Relaxed surfaces of InTi2Zn2 (P4/m)

Miller indices refer to the conventional cell with roughly a = 6.4 Å, c = 4.0 Å. A slab's termination, or an adsorbate's site, needn't be the most stable one. Unless it was free, the lattice is the bulk crystal's, which may come from another functional.

A (211) slab (20 In, 40 Ti and 40 Zn atoms), relaxed in r2SCAN+rVV10:
100
Lattice="9.9311 0 0 4.766 14.2172 0 0 0 24.1451" pbc="T T F"
In 12.245 6.994 7.124
In 9.663 14.103 7.124
In 0.013 0.032 7.212
In 7.362 7.141 7.212
Zn 2.428 1.407 7.332
Zn 9.829 2.807 7.349
Zn 9.777 8.515 7.332
Zn 7.247 9.915 7.349
Zn 7.374 4.141 7.417
Zn 4.791 11.249 7.417
Ti 7.408 1.334 7.533
Ti 4.861 2.806 7.452
Zn 4.791 5.569 7.482
Ti 9.754 5.563 7.521
Ti 4.826 8.443 7.533
Ti 12.209 9.914 7.452
Ti 7.171 12.671 7.521
Zn 12.14 12.677 7.482
Ti 2.385 4.186 7.555
Ti 9.733 11.295 7.555
Ti 6.536 5.664 9.645
Ti 13.884 12.772 9.645
Ti 4.042 1.378 9.687
Zn 4.073 4.23 9.722
Ti 9.106 4.167 9.731
Zn 11.43 5.693 9.696
Ti 3.945 7.035 9.744
Zn 9.003 6.997 9.722
Ti 11.391 8.487 9.687
Ti 6.524 11.276 9.731
Zn 11.421 11.339 9.722
Zn 8.847 12.801 9.696
Zn 6.42 14.105 9.722
Ti 11.293 14.144 9.744
Zn 9.022 1.301 9.788
In 1.596 2.777 9.822
In 6.543 2.794 9.784
Zn 6.439 8.41 9.788
In 3.961 9.903 9.784
In 8.945 9.886 9.822
Ti 0.759 1.349 12.043
Zn 5.678 7.048 11.964
Ti 10.649 6.967 12.05
Ti 8.107 8.457 12.043
Ti 8.066 14.076 12.05
Zn 13.026 14.157 11.964
Zn 5.628 1.381 12.054
Zn 3.309 2.697 12.092
Ti 8.179 2.729 12.102
Ti 5.637 4.219 12.095
In 3.177 5.593 12.073
In 8.143 5.593 12.073
Zn 3.046 8.489 12.054
Ti 5.596 9.838 12.102
Zn 10.657 9.806 12.092
Ti 12.986 11.328 12.095
In 5.56 12.702 12.073
In 10.526 12.702 12.073
Zn 10.608 4.138 12.181
Zn 8.025 11.247 12.181
In 7.341 1.301 14.323
In 4.759 8.409 14.323
In 2.394 1.284 14.361
Zn 9.847 2.776 14.357
Ti 2.41 4.151 14.401
Zn 7.283 4.19 14.423
Zn 4.856 5.494 14.449
Ti 7.18 7.019 14.414
Zn 12.213 6.956 14.423
In 9.743 8.393 14.361
Zn 7.264 9.885 14.357
Zn 4.7 11.298 14.423
Ti 9.759 11.26 14.401
Zn 12.204 12.602 14.449
Zn 9.631 14.065 14.423
Ti 14.528 14.128 14.414
Ti 4.895 2.7 14.458
Ti 9.75 5.523 14.5
Ti 12.244 9.808 14.458
Ti 7.167 12.631 14.5
Ti 1.529 2.743 16.612
Ti 6.532 5.624 16.624
Ti 3.97 7 16.59
Ti 8.878 9.852 16.612
Ti 13.881 12.732 16.624
Ti 11.318 14.109 16.59
Ti 4.077 1.272 16.693
Zn 11.495 5.618 16.663
Zn 8.912 7.046 16.728
Ti 11.425 8.381 16.693
Zn 8.912 12.726 16.663
Zn 6.33 14.154 16.728
Zn 9.039 1.271 16.796
Zn 6.509 2.671 16.813
Zn 6.457 8.38 16.796
Zn 3.927 9.78 16.813
In 8.924 4.046 16.933
In 6.341 11.154 16.933
In 4.041 4.192 17.021
In 11.389 11.301 17.021

A (130) slab (12 In, 24 Ti and 24 Zn atoms), relaxed in r2SCAN+rVV10:
60
Lattice="3.9721 0 0 0 20.353 0 0 0 24.9945" pbc="T T F"
In 1.986 0.022 7.183
In 0 10.168 7.293
Ti 0 2.163 7.389
Ti 0 5.95 7.411
Zn 1.986 8.126 7.505
Zn 1.986 16.289 7.502
Zn 1.986 4.015 7.577
Zn 1.986 12.193 7.618
Ti 0 14.165 7.556
Ti 0 18.351 7.572
Zn 1.986 2.035 9.35
Ti 0 0.083 9.394
Ti 0 8.19 9.424
Ti 0 12.104 9.438
Ti 0 3.997 9.452
In 1.986 6.08 9.496
Zn 1.986 10.111 9.487
Zn 1.986 14.171 9.465
In 0 16.271 9.484
Zn 1.986 18.458 9.471
Zn 1.986 8.187 11.441
Ti 0 18.307 11.413
Zn 1.986 20.312 11.392
In 0 2.029 11.453
Zn 1.986 4.136 11.525
Ti 0 6.184 11.546
Ti 0 10.118 11.536
In 1.986 12.187 11.511
Ti 0 14.255 11.456
Zn 1.986 16.226 11.551
Ti 0 3.993 13.446
Zn 1.986 14.303 13.444
Ti 0 0.059 13.459
Zn 1.986 6.04 13.468
In 0 8.147 13.541
Ti 0 16.274 13.54
In 1.986 18.344 13.484
Zn 1.986 1.99 13.552
Zn 1.986 10.217 13.603
Ti 0 12.222 13.582
Zn 1.986 0.066 15.507
In 1.986 4.098 15.498
Ti 0 6.18 15.542
Zn 1.986 12.071 15.524
In 0 14.257 15.511
Zn 1.986 16.359 15.531
Ti 0 1.988 15.568
Zn 1.986 8.142 15.645
Ti 0 10.092 15.601
Ti 0 18.425 15.558
Zn 1.986 6.161 17.417
Ti 0 12.178 17.423
Ti 0 16.362 17.439
Zn 1.986 18.338 17.377
Zn 1.986 2.054 17.488
Zn 1.986 14.238 17.493
Ti 0 4.227 17.584
Ti 0 8.013 17.606
In 0 0.011 17.698
In 1.986 10.155 17.813

A (001) slab (12 In, 24 Ti and 24 Zn atoms), relaxed in r2SCAN+rVV10 with the first 20 atoms held:
60
Lattice="9.1021 0 0 0 9.1021 0 0 0 24.6301" pbc="T T F"
In 0 0 11.322
Ti 6.43 0.88 11.322
Ti 3.671 1.879 11.322
Ti 0.88 2.672 11.322
Ti 7.223 3.671 11.322
In 4.551 4.551 11.322
Ti 1.879 5.431 11.322
Ti 8.222 6.43 11.322
Ti 5.431 7.223 11.322
Ti 2.672 8.222 11.322
In 4.551 0 13.308
Zn 1.852 0.979 13.308
Zn 8.123 1.852 13.308
Zn 5.53 2.699 13.308
Zn 2.699 3.572 13.308
In 0 4.551 13.308
Zn 6.403 5.53 13.308
Zn 3.572 6.403 13.308
Zn 0.979 7.25 13.308
Zn 7.25 8.123 13.308
In 0 0 6.966
In 4.551 4.551 6.966
Ti 6.405 0.865 7.401
Ti 3.686 1.854 7.401
Ti 0.865 2.697 7.401
Ti 7.249 3.686 7.401
Ti 1.854 5.416 7.401
Ti 8.237 6.405 7.401
Ti 5.416 7.249 7.401
Ti 2.697 8.237 7.401
Zn 1.817 0.961 9.301
Zn 8.141 1.817 9.301
Zn 5.512 2.734 9.301
Zn 2.734 3.59 9.301
Zn 6.368 5.512 9.301
Zn 3.59 6.368 9.301
Zn 0.961 7.286 9.301
Zn 7.286 8.141 9.301
In 4.551 0 9.359
In 0 4.551 9.359
In 0 0 15.196
In 4.551 4.551 15.196
Ti 6.426 0.867 15.315
Ti 3.684 1.875 15.315
Ti 0.867 2.676 15.315
Ti 7.227 3.684 15.315
Ti 1.875 5.418 15.315
Ti 8.235 6.426 15.315
Ti 5.418 7.227 15.315
Ti 2.676 8.235 15.315
Zn 1.861 0.974 17.138
Zn 8.128 1.861 17.138
Zn 5.525 2.69 17.138
Zn 2.69 3.577 17.138
Zn 6.412 5.525 17.138
Zn 3.577 6.412 17.138
Zn 0.974 7.241 17.138
Zn 7.241 8.128 17.138
In 4.551 0 17.348
In 0 4.551 17.348

A (201) slab (20 In, 40 Ti and 40 Zn atoms), relaxed in r2SCAN+rVV10:
100
Lattice="12.0813 0 0 5.2237 10.8936 0 0 0 27.2022" pbc="T T F"
In 3.359 2.092 7.464
Zn 6.229 3.109 7.851
Zn 14.986 8.595 7.887
Ti 8.983 3.924 8.034
Ti 5.596 9.393 8.022
Zn 8.24 10.312 8.142
In 8.313 1.193 8.225
Zn 11.612 4.854 8.223
In 4.922 6.664 8.268
Ti 14.166 6.009 8.439
Ti 5.519 0.501 8.46
Ti 10.84 2.333 8.929
Ti 7.449 7.828 8.94
Zn 13.541 3.302 9.082
Zn 10.128 8.754 9.109
Ti 12.796 9.492 9.323
Ti 4.155 4.083 9.353
Zn 6.84 5.039 9.494
Zn 15.511 10.503 9.508
In 0.856 0.624 9.735
In 9.478 6.056 9.759
Zn 12.178 6.944 10.087
Zn 3.58 1.483 10.256
Ti 6.251 2.372 10.426
Ti 14.857 7.813 10.403
Zn 8.9 3.213 10.624
Zn 5.466 8.658 10.615
Ti 11.447 4.242 10.804
Ti 8.005 9.702 10.835
In 14.208 5.123 11.132
In 10.787 10.576 11.16
Ti 8.294 0.553 11.28
Ti 4.859 6.02 11.316
Zn 10.892 1.589 11.576
Zn 7.455 7.042 11.603
Ti 1.51 2.41 11.846
Ti 10.151 7.867 11.832
Zn 4.171 3.351 12.067
Zn 12.817 8.787 12.051
In 6.852 4.33 12.345
In 15.5 9.758 12.338
Zn 9.556 5.3 12.62
Zn 6.126 10.74 12.619
Ti 3.582 0.764 12.941
Ti 12.237 6.219 12.895
Zn 6.314 1.572 13.144
Zn 14.952 7.027 13.139
Ti 8.868 2.619 13.297
Ti 5.443 8.059 13.31
In 11.587 3.503 13.589
In 8.169 8.934 13.615
Ti 2.231 4.378 13.894
Ti 10.888 9.817 13.906
Zn 4.803 5.41 14.065
Zn 13.442 10.865 14.06
Ti 10.95 0.779 14.263
Ti 7.518 6.218 14.309
Zn 1.548 1.697 14.585
Zn 10.199 7.137 14.584
In 4.256 2.679 14.866
In 12.903 8.107 14.86
Zn 15.584 9.086 15.137
Zn 6.939 3.65 15.153
Ti 9.604 4.57 15.372
Ti 6.165 10.026 15.358
Zn 12.3 5.394 15.601
Zn 8.863 10.848 15.628
Ti 6.238 0.99 15.923
Ti 14.896 6.417 15.888
In 8.968 1.86 16.043
In 5.547 7.314 16.073
Ti 11.751 2.735 16.368
Ti 8.309 8.195 16.4
Zn 2.209 3.779 16.589
Zn 10.855 9.224 16.58
Ti 4.899 4.623 16.801
Ti 13.504 10.064 16.778
Zn 10.951 0.06 16.948
Zn 7.578 5.493 17.117
In 10.277 6.381 17.445
In 1.595 0.92 17.468
Zn 4.244 1.934 17.695
Zn 12.916 7.397 17.71
Ti 6.96 2.944 17.881
Ti 15.6 8.354 17.851
Zn 9.628 3.683 18.094
Zn 6.214 9.135 18.122
Ti 12.306 4.609 18.264
Ti 8.916 10.105 18.274
Ti 9.013 1.043 18.744
Ti 5.589 6.427 18.765
In 14.834 5.772 18.935
In 6.219 0.351 18.979
Zn 8.144 7.583 18.981
Zn 11.515 2.125 19.061
Ti 2.079 3.043 19.182
Ti 10.773 8.513 19.169
Zn 4.769 3.841 19.316
Zn 13.527 9.328 19.353
In 16.396 10.344 19.74

A (201) slab (20 In, 40 Ti and 40 Zn atoms), relaxed in r2SCAN+rVV10 with the first 36 atoms held:
100
Lattice="12.0813 0 0 5.2237 10.8936 0 0 0 26.8969" pbc="T T F"
Ti 13.497 3.859 11.366
Ti 10.068 9.306 11.366
Zn 3.997 4.882 11.58
Zn 12.649 10.328 11.58
Ti 10.133 0.271 11.802
Ti 6.704 5.718 11.802
Zn 0.728 1.187 12.046
Zn 9.38 6.634 12.046
In 3.429 2.158 12.351
In 12.081 7.605 12.351
Zn 6.13 3.13 12.656
Zn 14.782 8.577 12.656
Ti 8.806 4.046 12.9
Ti 5.378 9.493 12.9
Zn 11.513 4.882 13.122
Zn 8.084 10.329 13.122
Ti 5.442 0.458 13.336
Ti 14.095 5.904 13.336
In 8.164 1.336 13.601
In 4.735 6.783 13.601
Ti 10.885 2.215 13.867
Ti 7.456 7.662 13.867
Zn 13.466 3.237 14.081
Zn 10.038 8.684 14.081
Ti 4.092 4.073 14.303
Ti 12.744 9.52 14.303
Zn 6.768 4.99 14.546
Zn 15.421 10.437 14.546
In 0.817 0.514 14.851
In 9.469 5.961 14.851
Zn 3.518 1.486 15.157
Zn 12.171 6.932 15.157
Ti 6.195 2.402 15.4
Ti 14.847 7.849 15.4
Zn 8.901 3.238 15.622
Zn 5.472 8.685 15.622
In 8.55 5.418 7.43
In 17.202 10.864 7.43
Zn 2.763 0.968 7.845
Zn 11.416 6.415 7.845
Ti 5.509 1.776 8.04
Ti 14.161 7.223 8.04
Zn 8.152 2.741 8.124
Zn 4.723 8.188 8.124
In 13.505 4.505 8.272
In 10.076 9.952 8.272
Ti 10.693 3.808 8.417
Ti 7.264 9.255 8.417
Ti 7.391 0.203 8.921
Ti 3.963 5.649 8.921
Zn 10.065 1.154 9.059
Zn 6.636 6.6 9.059
Ti 12.775 1.928 9.354
Ti 9.346 7.375 9.354
Zn 3.37 2.886 9.506
Zn 12.023 8.333 9.506
In 6.023 3.899 9.749
In 14.676 9.345 9.749
Zn 8.775 4.78 10.223
Zn 5.346 10.227 10.223
Ti 2.795 0.21 10.414
Ti 11.448 5.657 10.414
Zn 5.456 1.054 10.637
Zn 14.109 6.501 10.637
Ti 8.002 2.098 10.792
Ti 4.573 7.545 10.792
In 10.767 2.972 11.12
In 7.338 8.419 11.12
Ti 11.476 4.286 15.913
Ti 8.047 9.733 15.913
In 14.202 5.14 16.079
In 10.773 10.587 16.079
Ti 8.335 0.586 16.359
Ti 4.906 6.033 16.359
Zn 10.866 1.631 16.581
Zn 7.437 7.078 16.581
Ti 1.467 2.445 16.8
Ti 10.12 7.892 16.8
Zn 4.137 3.326 17.126
Zn 12.789 8.773 17.126
In 6.818 4.214 17.452
In 15.47 9.661 17.452
Zn 9.45 5.212 17.68
Zn 6.022 10.659 17.68
Ti 3.517 0.769 17.899
Ti 12.17 6.216 17.899
Zn 6.165 1.528 18.104
Zn 14.817 6.975 18.104
Ti 8.87 2.464 18.253
Ti 5.441 7.911 18.253
Ti 2.119 4.284 18.761
Ti 10.772 9.731 18.761
In 11.385 3.628 18.96
Zn 4.637 5.427 18.959
In 7.956 9.074 18.96
Zn 13.289 10.874 18.959
Ti 10.705 0.891 19.168
Ti 7.276 6.338 19.168
Zn 1.304 1.675 19.312
Zn 9.956 7.121 19.312

A (111) slab (16 In, 32 Ti and 32 Zn atoms), relaxed in r2SCAN+rVV10:
80
Lattice="9.1021 0 0 0 12.0813 0 0 0 26.6703" pbc="T T F"
In 4.501 8.577 7.388
Zn 3.692 11.227 7.834
Zn 8.316 5.077 7.89
Ti 2.628 1.767 8.034
Ti 7.183 7.767 8.031
Zn 6.323 10.612 8.201
Zn 1.79 4.587 8.277
In 4.631 3.852 8.481
In 0.044 9.915 8.474
Ti 0.848 7.148 8.63
Ti 5.368 1.128 8.689
Ti 8.201 0.524 9.1
Ti 3.726 6.53 9.149
Zn 7.244 3.101 9.419
Zn 2.653 9.159 9.388
Ti 6.444 5.81 9.804
Ti 1.894 11.906 9.786
Zn 0.896 2.496 9.916
Zn 5.559 8.493 10.071
In 4.552 11.255 10.533
Zn 3.568 1.872 10.611
In 0.023 5.252 10.564
Zn 8.133 7.921 10.585
Ti 7.271 10.582 10.834
Ti 2.719 4.497 10.861
Zn 6.419 1.201 11.194
Zn 1.891 7.25 11.173
Ti 0.866 9.821 11.446
Ti 5.409 3.765 11.491
In 9.097 0.457 11.831
In 4.557 6.478 11.866
Ti 8.191 3.162 12.087
Ti 3.643 9.181 12.115
Zn 7.223 5.763 12.537
Zn 2.672 11.801 12.531
Ti 1.86 2.442 12.717
Ti 6.423 8.487 12.737
Zn 1.023 5.119 13.119
Zn 5.563 11.157 13.125
In 0.012 7.841 13.314
In 4.539 1.789 13.356
Zn 8.09 10.555 13.546
Zn 3.529 4.511 13.551
Ti 7.23 1.143 13.933
Ti 2.692 7.188 13.953
Zn 6.43 3.868 14.133
Zn 1.879 9.91 14.139
Ti 0.908 0.449 14.555
Ti 5.462 6.468 14.582
In 9.096 3.152 14.804
In 4.556 9.173 14.839
Ti 8.245 5.866 15.179
Ti 3.685 11.89 15.224
Zn 2.661 2.38 15.497
Zn 7.235 8.429 15.476
Ti 1.833 5.133 15.809
Ti 6.382 11.129 15.837
Zn 5.52 1.709 16.085
In 4.529 4.378 16.106
Zn 0.983 7.759 16.059
In 9.101 10.457 16.137
Zn 8.094 1.137 16.599
Zn 3.655 7.135 16.754
Ti 7.209 3.82 16.866
Ti 2.657 9.806 16.884
Zn 1.898 0.471 17.282
Zn 6.409 6.529 17.251
Ti 0.825 3.1 17.52
Ti 5.452 9.106 17.57
Ti 3.704 2.482 18.04
Ti 8.285 8.502 17.981
In 9.023 5.779 18.188
In 4.507 11.797 18.196
Zn 2.762 5.044 18.393
Zn 7.33 11.1 18.469
Ti 6.47 1.863 18.639
Ti 1.924 7.864 18.636
Zn 5.337 4.553 18.78
Zn 0.858 10.485 18.836
In 0.05 1.054 19.282

A (120) slab (16 In, 32 Ti and 32 Zn atoms), relaxed in r2SCAN+rVV10:
80
Lattice="3.9721 0 0 0 28.7835 0 0 0 26.2134" pbc="T T F"
In 0 25.931 7.217
Zn 1.986 13.425 7.847
Zn 1.986 27.971 7.874
Ti 0 1.131 8.068
Ti 0 15.411 8.092
Zn 1.986 3.237 8.334
Zn 1.986 17.54 8.313
In 1.986 21.601 8.536
In 1.986 7.291 8.625
Ti 0 5.24 8.723
Ti 0 19.554 8.662
Ti 0 23.665 8.994
Ti 0 9.362 9.157
Zn 1.986 25.597 9.379
Zn 1.986 11.222 9.468
Ti 0 13.073 9.564
Ti 0 27.598 9.637
Zn 1.986 0.833 9.969
Zn 1.986 15.141 9.972
In 0 2.892 10.294
In 0 17.235 10.265
Zn 1.986 5.069 10.615
Zn 1.986 19.408 10.553
Ti 0 21.375 10.738
Ti 0 7.035 10.826
Zn 1.986 23.351 10.915
Zn 1.986 8.96 11.058
Ti 0 25.231 11.32
Ti 0 10.81 11.439
In 1.986 12.908 11.69
In 1.986 27.304 11.671
Ti 0 0.601 11.945
Ti 0 14.983 11.954
Zn 1.986 2.544 12.313
Zn 1.986 16.914 12.298
Ti 0 18.991 12.445
Ti 0 4.62 12.498
Zn 1.986 20.977 12.715
Zn 1.986 6.601 12.803
In 0 23.035 13.033
In 0 8.627 13.181
Zn 1.986 25.061 13.41
Zn 1.986 10.685 13.498
Ti 0 27.042 13.715
Ti 0 12.671 13.769
Zn 1.986 0.334 13.901
Zn 1.986 14.748 13.916
Ti 0 2.278 14.268
Ti 0 16.679 14.26
In 1.986 4.358 14.542
In 1.986 18.754 14.523
Ti 0 20.852 14.774
Ti 0 6.431 14.894
Zn 1.986 22.702 15.155
Zn 1.986 8.311 15.298
Ti 0 24.627 15.388
Ti 0 10.287 15.476
Zn 1.986 26.593 15.599
Zn 1.986 12.253 15.661
In 0 14.427 15.949
In 0 28.77 15.919
Zn 1.986 2.046 16.244
Zn 1.986 16.521 16.241
Ti 0 4.064 16.576
Ti 0 18.589 16.65
Zn 1.986 20.44 16.746
Zn 1.986 6.065 16.834
Ti 0 22.3 17.057
Ti 0 7.997 17.22
Ti 0 26.422 17.49
Ti 0 12.108 17.552
In 1.986 24.371 17.588
In 1.986 10.061 17.677
Zn 1.986 14.121 17.9
Zn 1.986 28.425 17.879
Ti 0 1.748 18.145
Ti 0 16.251 18.121
Zn 1.986 3.691 18.339
Zn 1.986 18.237 18.367
In 0 5.731 18.997

A (110) slab (16 In, 32 Ti and 32 Zn atoms, net moment 6.1 μB), relaxed in r2SCAN+rVV10 with the first 44 atoms held:
80
Lattice="3.9721 0 0 0 18.2043 0 0 0 32.9043" pbc="T T F"
Zn 1.986 7.25 11.802
Zn 1.986 16.352 11.802
Ti 0 2.672 11.901
Ti 0 11.775 11.901
In 0 0 12.781
In 1.986 4.551 12.781
In 0 9.102 12.781
In 1.986 13.653 12.781
Ti 0 6.43 13.661
Ti 0 15.532 13.661
Zn 1.986 1.852 13.76
Zn 1.986 10.954 13.76
Zn 1.986 8.123 14.633
Zn 1.986 17.225 14.633
Ti 0 3.671 14.66
Ti 0 12.773 14.66
Ti 0 0.88 15.454
Zn 1.986 5.53 15.48
Ti 0 9.982 15.454
Zn 1.986 14.632 15.48
Zn 1.986 2.699 16.353
Zn 1.986 11.801 16.353
Ti 0 7.223 16.452
Ti 0 16.326 16.452
In 1.986 0 17.332
In 0 4.551 17.332
In 1.986 9.102 17.332
In 0 13.653 17.332
Ti 0 1.879 18.212
Ti 0 10.981 18.212
Zn 1.986 6.403 18.311
Zn 1.986 15.505 18.311
Zn 1.986 3.572 19.184
Ti 0 8.222 19.211
Zn 1.986 12.674 19.184
Ti 0 17.324 19.211
Zn 1.986 0.979 20.031
Ti 0 5.431 20.005
Zn 1.986 10.081 20.031
Ti 0 14.533 20.005
Zn 1.986 7.25 20.904
Zn 1.986 16.352 20.904
Ti 0 2.672 21.003
Ti 0 11.775 21.003
Ti 0 7.313 7.639
In 0 4.491 8.062
In 1.986 9.264 8.109
In 1.986 0.012 8.212
In 0 13.76 8.154
Ti 0 1.881 9.245
Ti 0 11.049 9.201
Zn 1.986 6.435 9.28
Zn 1.986 15.561 9.291
Zn 1.986 3.63 10.092
Ti 0 8.271 10.087
Zn 1.986 12.741 10.121
Ti 0 17.283 10.053
Ti 0 5.453 10.897
Zn 1.986 10.108 10.903
Ti 0 14.55 10.939
Zn 1.986 0.96 10.968
In 1.986 4.544 21.844
In 0 9.094 21.914
In 1.986 13.65 21.883
In 0 18.202 21.886
Zn 1.986 1.825 22.826
Ti 0 6.417 22.768
Zn 1.986 10.979 22.825
Ti 0 15.566 22.767
Ti 0 3.685 23.771
Zn 1.986 8.142 23.763
Ti 0 12.823 23.847
Zn 1.986 17.319 23.856
Zn 1.986 5.527 24.522
Ti 0 10.152 24.542
Zn 1.986 14.55 24.508
Ti 0 0.918 24.566
Zn 1.986 2.826 25.326
Ti 0 16.174 25.271
Zn 1.986 11.968 25.384

A (100) slab (16 In, 32 Ti and 32 Zn atoms), relaxed in r2SCAN+rVV10 with the first 28 atoms held:
80
Lattice="7.9441 0 0 0 12.8724 0 0 0 27.5724" pbc="T T F"
Ti 0 1.267 11.891
Ti 3.972 1.267 11.891
Ti 0 7.704 11.891
Ti 3.972 7.704 11.891
Zn 1.986 5.819 12.401
Zn 5.958 5.819 12.401
Zn 1.986 12.255 12.401
Zn 5.958 12.255 12.401
Ti 0 3.924 13.136
Ti 3.972 3.924 13.136
Ti 0 10.36 13.136
Ti 3.972 10.36 13.136
Zn 1.986 2.002 13.786
Zn 5.958 2.002 13.786
Zn 1.986 8.438 13.786
Zn 5.958 8.438 13.786
In 0 0 14.403
In 3.972 0 14.403
In 0 6.436 14.403
In 3.972 6.436 14.403
Zn 1.986 4.434 15.02
Zn 5.958 4.434 15.02
Zn 1.986 10.87 15.02
Zn 5.958 10.87 15.02
Ti 0 2.512 15.671
Ti 3.972 2.512 15.671
Ti 0 8.948 15.671
Ti 3.972 8.948 15.671
Zn 1.986 1.858 7.576
Zn 1.986 8.294 7.576
In 0.034 6.37 7.904
In 3.938 6.37 7.904
In 0.034 12.806 7.904
In 3.938 12.806 7.904
Zn 1.986 4.384 8.62
Zn 1.986 10.82 8.62
Zn 5.958 4.569 8.731
Zn 5.958 11.005 8.731
Ti 3.997 2.524 9.227
Ti 7.919 2.524 9.227
Ti 3.997 8.96 9.227
Ti 7.919 8.96 9.227
Zn 1.986 0.592 10.043
Zn 5.958 0.592 9.974
Zn 1.986 7.028 10.043
Zn 5.958 7.028 9.974
Ti 0.015 5.168 10.521
Ti 3.957 5.168 10.521
Ti 0.015 11.605 10.521
Ti 3.957 11.605 10.521
In 1.986 3.196 11.199
In 5.958 3.2 11.207
In 1.986 9.632 11.199
In 5.958 9.636 11.207
Zn 1.986 0.657 16.377
Zn 5.958 0.659 16.391
Zn 1.986 7.093 16.377
Zn 5.958 7.095 16.391
Ti 3.981 5.207 16.92
Ti 7.935 5.207 16.92
Ti 3.981 11.643 16.92
Ti 7.935 11.643 16.92
In 5.958 3.226 17.544
In 5.958 9.663 17.544
In 1.986 3.207 17.716
In 1.986 9.644 17.716
Ti 0.034 1.235 18.366
Ti 3.938 1.235 18.366
Ti 0.034 7.671 18.366
Ti 3.938 7.671 18.366
Zn 1.986 5.809 18.703
Zn 1.986 12.245 18.703
Zn 5.958 5.973 18.753
Zn 5.958 12.409 18.753
Ti 4.08 4.142 19.444
Ti 7.836 4.142 19.444
Ti 4.08 10.578 19.444
Ti 7.836 10.578 19.444
Zn 5.958 1.963 20.081
Zn 5.958 8.4 20.081

A (120) slab (16 In, 32 Ti and 32 Zn atoms), relaxed in r2SCAN+rVV10 with the first 30 atoms held:
80
Lattice="3.9721 0 0 0 28.7835 0 0 0 25.87" pbc="T T F"
Ti 0 9.833 10.85
Ti 0 24.225 10.85
Zn 1.986 11.857 11.04
Zn 1.986 26.248 11.04
Ti 0 13.77 11.427
Ti 0 28.162 11.427
In 1.986 1.439 11.668
In 1.986 15.831 11.668
Ti 0 3.5 11.908
Ti 0 17.891 11.908
Zn 1.986 5.413 12.295
Zn 1.986 19.805 12.295
Ti 0 7.437 12.485
Ti 0 21.828 12.485
Zn 1.986 9.447 12.763
Zn 1.986 23.839 12.763
In 0 11.513 13.107
In 0 25.905 13.107
Zn 1.986 13.58 13.45
Zn 1.986 27.972 13.45
Ti 0 1.198 13.728
Ti 0 15.59 13.728
Zn 1.986 3.222 13.919
Zn 1.986 17.613 13.919
Ti 0 5.135 14.305
Ti 0 19.527 14.305
In 1.986 7.196 14.546
In 1.986 21.588 14.546
Ti 0 9.256 14.787
Ti 0 23.648 14.787
In 0 14.359 7.257
In 0 28.751 7.257
Zn 1.986 2.033 7.867
Zn 1.986 16.425 7.867
Ti 0 3.989 8.029
Ti 0 18.38 8.029
Zn 1.986 6.093 8.287
Zn 1.986 20.484 8.287
In 1.986 10.124 8.642
In 1.986 24.516 8.642
Ti 0 8.088 8.691
Ti 0 22.48 8.691
Ti 0 12.161 9.117
Ti 0 26.552 9.117
Zn 1.986 14.078 9.446
Zn 1.986 28.47 9.446
Ti 0 1.687 9.633
Ti 0 16.078 9.633
Zn 1.986 3.704 9.93
Zn 1.986 18.096 9.93
In 0 5.756 10.247
In 0 20.148 10.247
Zn 1.986 7.893 10.592
Zn 1.986 22.285 10.592
Zn 1.986 11.157 15.19
Zn 1.986 25.549 15.19
Ti 0 13.135 15.42
Ti 0 27.527 15.42
Zn 1.986 0.714 15.624
Zn 1.986 15.106 15.624
In 0 2.867 15.968
In 0 17.259 15.968
Zn 1.986 4.961 16.27
Zn 1.986 19.352 16.27
Ti 0 7.021 16.681
Ti 0 21.413 16.681
Zn 1.986 8.883 16.773
Zn 1.986 23.275 16.773
Ti 0 10.753 17.068
Ti 0 25.145 17.068
Ti 0 0.515 17.526
Ti 0 14.907 17.526
In 1.986 12.839 17.603
In 1.986 27.231 17.603
Zn 1.986 2.541 17.909
Zn 1.986 16.933 17.909
Ti 0 4.683 18.148
Ti 0 19.075 18.148
Zn 1.986 6.67 18.401
Zn 1.986 21.062 18.401

A (111) slab (16 In, 32 Ti and 32 Zn atoms), relaxed in r2SCAN+rVV10 with the first 30 atoms held:
80
Lattice="9.1021 0 0 0 12.0813 0 0 0 26.3702" pbc="T T F"
Ti 2.672 1.949 11.2
Ti 7.223 7.989 11.2
Zn 1.852 4.656 11.474
Zn 6.403 10.696 11.474
Ti 5.431 1.196 11.856
Ti 0.88 7.237 11.856
In 4.551 3.918 12.117
In 0 9.958 12.117
Ti 8.222 0.598 12.378
Ti 3.671 6.639 12.378
Zn 7.25 3.18 12.761
Zn 2.699 9.221 12.761
Ti 6.43 5.887 13.035
Ti 1.879 11.927 13.035
Zn 0.979 2.523 13.335
Zn 5.53 8.563 13.335
In 0 5.224 13.614
In 4.551 11.264 13.614
Zn 3.572 1.884 13.892
Zn 8.123 7.925 13.892
Ti 2.672 4.561 14.192
Ti 7.223 10.601 14.192
Zn 6.403 1.227 14.466
Zn 1.852 7.267 14.466
Ti 5.431 3.808 14.849
Ti 0.88 9.849 14.849
In 0 0.489 15.11
In 4.551 6.53 15.11
Ti 8.222 3.21 15.371
Ti 3.671 9.251 15.371
Zn 5.552 3.558 7.578
Zn 1.001 9.599 7.578
In 9.027 0.118 7.685
In 4.476 6.159 7.685
Zn 8.196 2.782 7.959
Zn 3.645 8.823 7.959
Ti 7.266 5.371 8.332
Ti 2.715 11.411 8.332
Zn 1.759 2.111 8.445
Zn 6.31 8.151 8.445
In 4.58 1.354 8.868
Ti 0.847 4.683 8.933
In 0.029 7.394 8.868
Ti 5.398 10.724 8.933
Ti 3.606 4.015 9.433
Ti 8.157 10.055 9.433
Zn 7.2 0.591 9.726
Zn 2.649 6.632 9.726
Ti 6.458 3.297 10.089
Ti 1.907 9.337 10.089
Zn 5.539 5.923 10.358
Zn 0.988 11.963 10.358
In 0 2.626 10.686
In 4.551 8.667 10.686
Zn 8.143 5.343 10.924
Zn 3.592 11.384 10.924
Zn 7.246 5.849 15.722
Zn 2.695 11.889 15.722
Ti 1.828 2.482 16.029
Ti 6.379 8.523 16.029
Zn 0.935 5.137 16.3
Zn 5.486 11.177 16.3
In 4.572 1.887 16.684
In 0.021 7.928 16.684
Zn 3.589 4.535 17.003
Zn 8.14 10.576 17.003
Ti 7.217 1.132 17.097
Ti 2.665 7.173 17.097
Zn 6.435 3.967 17.428
Zn 1.884 10.007 17.428
Ti 0.837 0.449 17.827
Ti 5.388 6.49 17.827
Ti 8.238 5.85 18.288
Ti 3.687 11.891 18.288
In 8.918 3.101 18.458
In 4.367 9.142 18.458
Zn 2.578 2.418 18.644
Zn 7.129 8.459 18.644
Ti 1.795 5.226 18.843
Ti 6.346 11.266 18.843
